Relaxed surfaces of Mg3PtAg2 (P-3m1)

Miller indices refer to the conventional cell with roughly a = 4.6 Å, c = 11.3 Å. A slab's termination, or an adsorbate's site, needn't be the most stable one. Unless it was free, the lattice is the bulk crystal's, which may come from another functional.

A (11-20) slab (16 Ag, 24 Mg and 8 Pt atoms), relaxed in RPBE:
48
Lattice="8.0981 0 0 0 11.5286 0 0 0 21.4132" pbc="T T F"
Mg 5.349 4.674 7.048
Mg 2.749 6.855 7.048
Ag 2.624 3.859 7.137
Ag 0 5.764 7.129
Ag 5.474 7.669 7.137
Mg 2.754 0.898 7.213
Mg 7.971 2.798 7.214
Mg 0.127 8.73 7.214
Mg 5.344 10.63 7.213
Ag 0 0 7.291
Pt 5.345 1.925 7.456
Pt 2.753 9.603 7.456
Pt 1.307 1.886 9.491
Ag 6.654 3.922 9.517
Mg 1.314 4.692 9.492
Ag 4.049 5.764 9.538
Mg 6.785 6.836 9.492
Ag 1.444 7.606 9.517
Pt 6.791 9.642 9.491
Ag 4.049 0 9.589
Mg 6.717 0.989 9.584
Mg 3.974 2.814 9.59
Mg 4.124 8.715 9.59
Mg 1.381 10.54 9.584
Ag 0 0 11.825
Mg 2.668 0.989 11.829
Mg 8.023 2.814 11.823
Mg 0.075 8.715 11.823
Mg 5.43 10.54 11.829
Pt 5.356 1.886 11.922
Ag 2.605 3.922 11.897
Mg 5.363 4.692 11.921
Ag 0 5.764 11.875
Mg 2.735 6.836 11.921
Ag 5.493 7.606 11.897
Pt 2.742 9.642 11.922
Pt 1.296 1.925 13.957
Pt 6.802 9.603 13.957
Ag 4.049 0 14.122
Mg 6.803 0.898 14.2
Mg 3.922 2.798 14.199
Mg 4.176 8.73 14.199
Mg 1.295 10.63 14.2
Ag 6.673 3.859 14.276
Ag 4.049 5.764 14.284
Ag 1.425 7.669 14.276
Mg 1.3 4.674 14.366
Mg 6.798 6.855 14.366

A (11-20) slab with OH added as an adsorbate (16 Ag, 1 H, 24 Mg, 1 O and 8 Pt atoms), relaxed in RPBE with the first 24 atoms held:
50
Lattice="8.0981 0 0 0 11.5286 0 0 0 21.4132" pbc="T T F"
Mg 5.349 4.674 5.798
Mg 2.749 6.855 5.798
Ag 2.624 3.859 5.887
Ag 0 5.764 5.879
Ag 5.474 7.669 5.887
Ag 0 0 6.041
Mg 2.754 0.898 5.963
Mg 7.971 2.798 5.964
Mg 0.127 8.73 5.964
Mg 5.344 10.63 5.963
Pt 5.345 1.925 6.206
Pt 2.753 9.603 6.206
Pt 1.307 1.886 8.241
Mg 1.314 4.692 8.242
Mg 6.785 6.836 8.242
Pt 6.791 9.642 8.241
Ag 4.049 0 8.339
Mg 6.717 0.989 8.334
Mg 3.974 2.814 8.34
Ag 6.654 3.922 8.267
Ag 4.049 5.764 8.288
Ag 1.444 7.606 8.267
Mg 4.124 8.715 8.34
Mg 1.381 10.54 8.334
Ag 8.047 0.032 10.616
Mg 2.656 0.986 10.556
Pt 5.351 1.889 10.635
Mg 8.021 2.823 10.591
Ag 0.011 5.775 10.612
Mg 2.74 6.816 10.648
Ag 5.499 7.603 10.618
Mg 0.069 8.728 10.568
Mg 5.417 10.554 10.564
Ag 2.646 3.88 10.679
Mg 5.367 4.674 10.658
Pt 2.728 9.613 10.655
Pt 1.337 1.909 12.708
Pt 6.77 9.64 12.689
Ag 3.916 11.419 12.791
Mg 4.177 8.684 12.919
Mg 1.234 10.607 12.943
Mg 4.023 2.726 13.049
Ag 6.782 4.065 12.984
Ag 4.097 5.761 12.99
Ag 1.463 7.657 13
Mg 6.751 0.979 13.054
Mg 1.389 4.672 13.108
Mg 6.829 6.93 13.112
O 5.401 1.874 14.274
H 5.387 1.844 15.243

A (01-14) slab (16 Ag, 24 Mg and 8 Pt atoms), relaxed in RPBE:
48
Lattice="4.6754 0 0 0 19.8803 0 0 0 21.6088" pbc="T T F"
Mg 2.338 5.005 7.081
Mg 2.338 1.464 7.192
Ag 0 3.225 7.174
Mg 2.338 8.578 7.207
Ag 0 19.692 7.239
Ag 0 6.75 7.262
Mg 2.338 18.037 7.275
Mg 2.338 11.658 7.424
Ag 0 13.336 7.375
Mg 2.338 14.963 7.383
Pt 0 10.118 7.618
Pt 0 16.492 7.578
Ag 2.338 3.247 9.416
Ag 2.338 6.631 9.506
Pt 2.338 19.812 9.545
Mg 0 1.537 9.56
Mg 0 4.869 9.556
Mg 0 8.376 9.616
Mg 0 11.769 9.741
Ag 2.338 16.574 9.705
Mg 0 18.195 9.666
Ag 2.338 10.02 9.77
Pt 2.338 13.344 9.788
Mg 0 14.938 9.803
Mg 2.338 1.643 11.806
Pt 0 3.238 11.821
Ag 0 6.562 11.839
Ag 0 0.007 11.903
Mg 2.338 4.812 11.868
Mg 2.338 18.267 11.943
Mg 2.338 8.206 11.993
Mg 2.338 15.044 12.048
Ag 0 9.951 12.103
Mg 2.338 11.712 12.052
Pt 0 16.65 12.064
Ag 0 13.335 12.193
Pt 2.338 0.09 14.031
Pt 2.338 6.464 13.991
Mg 0 1.619 14.226
Ag 2.338 3.246 14.234
Mg 0 4.923 14.185
Ag 2.338 9.831 14.347
Mg 0 18.425 14.334
Mg 0 8.003 14.402
Ag 2.338 13.357 14.435
Mg 0 15.118 14.416
Ag 2.338 16.77 14.37
Mg 0 11.577 14.528

A (01-14) slab with OH added as an adsorbate (32 Ag, 1 H, 48 Mg, 1 O and 16 Pt atoms), relaxed in RPBE with the first 48 atoms held:
98
Lattice="9.3509 0 0 0 19.8803 0 0 0 21.6088" pbc="T T F"
Mg 2.338 5.005 5.831
Mg 7.013 5.005 5.831
Mg 2.338 1.464 5.942
Mg 7.013 1.464 5.942
Ag 0 3.225 5.924
Ag 4.675 3.225 5.924
Ag 0 6.75 6.012
Ag 4.675 6.75 6.012
Mg 2.338 8.578 5.957
Mg 7.013 8.578 5.957
Mg 2.338 18.037 6.025
Mg 7.013 18.037 6.025
Ag 0 19.692 5.989
Ag 4.675 19.692 5.989
Ag 0 13.336 6.125
Ag 4.675 13.336 6.125
Mg 2.338 14.963 6.133
Mg 7.013 14.963 6.133
Mg 2.338 11.658 6.174
Mg 7.013 11.658 6.174
Pt 0 16.492 6.328
Pt 4.675 16.492 6.328
Pt 0 10.118 6.368
Pt 4.675 10.118 6.368
Ag 2.338 3.247 8.166
Ag 7.013 3.247 8.166
Mg 0 1.537 8.31
Mg 4.675 1.537 8.31
Mg 0 4.869 8.306
Mg 4.675 4.869 8.306
Ag 2.338 6.631 8.256
Ag 7.013 6.631 8.256
Pt 2.338 19.812 8.295
Pt 7.013 19.812 8.295
Mg 0 8.376 8.366
Mg 4.675 8.376 8.366
Mg 0 18.195 8.416
Mg 4.675 18.195 8.416
Ag 2.338 10.02 8.52
Ag 7.013 10.02 8.52
Mg 0 11.769 8.491
Mg 4.675 11.769 8.491
Pt 2.338 13.344 8.538
Pt 7.013 13.344 8.538
Ag 2.338 16.574 8.455
Ag 7.013 16.574 8.455
Mg 0 14.938 8.553
Mg 4.675 14.938 8.553
Mg 2.335 1.649 10.555
Mg 7.016 1.649 10.55
Pt 0 3.245 10.577
Pt 4.677 3.246 10.562
Mg 2.331 4.82 10.619
Mg 7.022 4.822 10.626
Ag 4.675 6.578 10.57
Ag 4.676 19.876 10.634
Ag 0 0.055 10.703
Ag 0.002 6.522 10.651
Mg 2.329 8.216 10.747
Mg 7.024 8.214 10.735
Mg 2.326 18.263 10.683
Mg 7.025 18.262 10.688
Mg 2.339 11.707 10.8
Mg 7.014 11.705 10.808
Mg 2.338 15.042 10.799
Mg 7.013 15.042 10.793
Pt 0.001 16.647 10.809
Pt 4.675 16.653 10.811
Ag 0.001 9.947 10.853
Ag 4.677 9.944 10.855
Ag 0 13.332 10.933
Ag 4.677 13.332 10.938
Pt 2.333 6.474 12.745
Pt 7.021 6.494 12.748
Pt 2.332 0.075 12.775
Pt 7.019 0.083 12.774
Ag 2.484 3.245 12.932
Ag 6.868 3.225 12.93
Mg 4.683 4.987 12.935
Mg 4.67 1.555 12.985
Mg 0.005 1.652 13.115
Mg 9.346 4.897 13.083
Mg 4.667 8.02 13.146
Ag 7.016 9.82 13.094
Ag 2.337 9.863 13.094
Ag 2.336 16.774 13.11
Ag 7.016 16.752 13.111
Mg 4.681 18.406 13.072
Mg 9.345 18.419 13.082
Mg 0.011 8.006 13.164
Ag 2.342 13.335 13.181
Ag 7.011 13.371 13.181
Mg 0.01 15.101 13.159
Mg 4.667 15.106 13.163
Mg 4.69 11.59 13.275
Mg 9.338 11.594 13.273
O 9.349 3.284 14.303
H 9.349 3.297 15.272

A (01-14) slab (32 Ag, 48 Mg and 16 Pt atoms), relaxed in RPBE with the first 48 atoms held:
96
Lattice="9.3509 0 0 0 19.8803 0 0 0 21.6088" pbc="T T F"
Mg 2.338 5.005 5.831
Mg 7.013 5.005 5.831
Mg 2.338 1.464 5.942
Mg 7.013 1.464 5.942
Ag 0 3.225 5.924
Ag 4.675 3.225 5.924
Ag 0 6.75 6.012
Ag 4.675 6.75 6.012
Mg 2.338 8.578 5.957
Mg 7.013 8.578 5.957
Mg 2.338 18.037 6.025
Mg 7.013 18.037 6.025
Ag 0 19.692 5.989
Ag 4.675 19.692 5.989
Ag 0 13.336 6.125
Ag 4.675 13.336 6.125
Mg 2.338 14.963 6.133
Mg 7.013 14.963 6.133
Mg 2.338 11.658 6.174
Mg 7.013 11.658 6.174
Pt 0 16.492 6.328
Pt 4.675 16.492 6.328
Pt 0 10.118 6.368
Pt 4.675 10.118 6.368
Ag 2.338 3.247 8.166
Ag 7.013 3.247 8.166
Mg 0 1.537 8.31
Mg 4.675 1.537 8.31
Mg 0 4.869 8.306
Mg 4.675 4.869 8.306
Ag 2.338 6.631 8.256
Ag 7.013 6.631 8.256
Pt 2.338 19.812 8.295
Pt 7.013 19.812 8.295
Mg 0 8.376 8.366
Mg 4.675 8.376 8.366
Mg 0 18.195 8.416
Mg 4.675 18.195 8.416
Ag 2.338 10.02 8.52
Ag 7.013 10.02 8.52
Mg 0 11.769 8.491
Mg 4.675 11.769 8.491
Pt 2.338 13.344 8.538
Pt 7.013 13.344 8.538
Ag 2.338 16.574 8.455
Ag 7.013 16.574 8.455
Mg 0 14.938 8.553
Mg 4.675 14.938 8.553
Ag 4.676 0.013 10.648
Mg 2.338 1.652 10.555
Mg 7.013 1.652 10.552
Pt 0 3.245 10.562
Pt 4.676 3.244 10.566
Mg 2.338 4.813 10.619
Mg 7.013 4.815 10.623
Ag 0.001 6.556 10.59
Ag 4.674 6.561 10.585
Ag 0 0.017 10.652
Mg 7.014 8.202 10.747
Mg 2.337 18.271 10.69
Mg 7.014 18.27 10.694
Mg 2.337 8.205 10.756
Mg 2.338 11.707 10.8
Mg 7.013 11.706 10.807
Mg 2.338 15.045 10.799
Mg 7.013 15.045 10.795
Pt 0.001 16.654 10.812
Pt 4.675 16.655 10.813
Ag 0 9.94 10.857
Ag 4.676 9.939 10.857
Ag 0 13.334 10.935
Ag 4.676 13.335 10.936
Pt 2.337 0.1 12.779
Pt 7.014 0.106 12.779
Pt 2.338 6.449 12.752
Pt 7.014 6.463 12.754
Mg 4.68 4.933 12.936
Mg 9.347 4.932 12.937
Mg 0.003 1.621 12.977
Mg 4.673 1.619 12.978
Ag 2.339 3.249 12.993
Ag 7.013 3.239 12.991
Ag 7.014 9.823 13.09
Ag 2.338 9.857 13.09
Ag 2.338 16.781 13.109
Ag 7.013 16.763 13.11
Mg 4.68 18.433 13.077
Mg 9.347 18.432 13.076
Mg 0.007 7.992 13.153
Mg 4.669 7.992 13.152
Ag 2.338 13.342 13.182
Ag 7.013 13.369 13.182
Mg 0.007 15.11 13.161
Mg 4.669 15.11 13.161
Mg 4.686 11.591 13.272
Mg 9.341 11.591 13.272
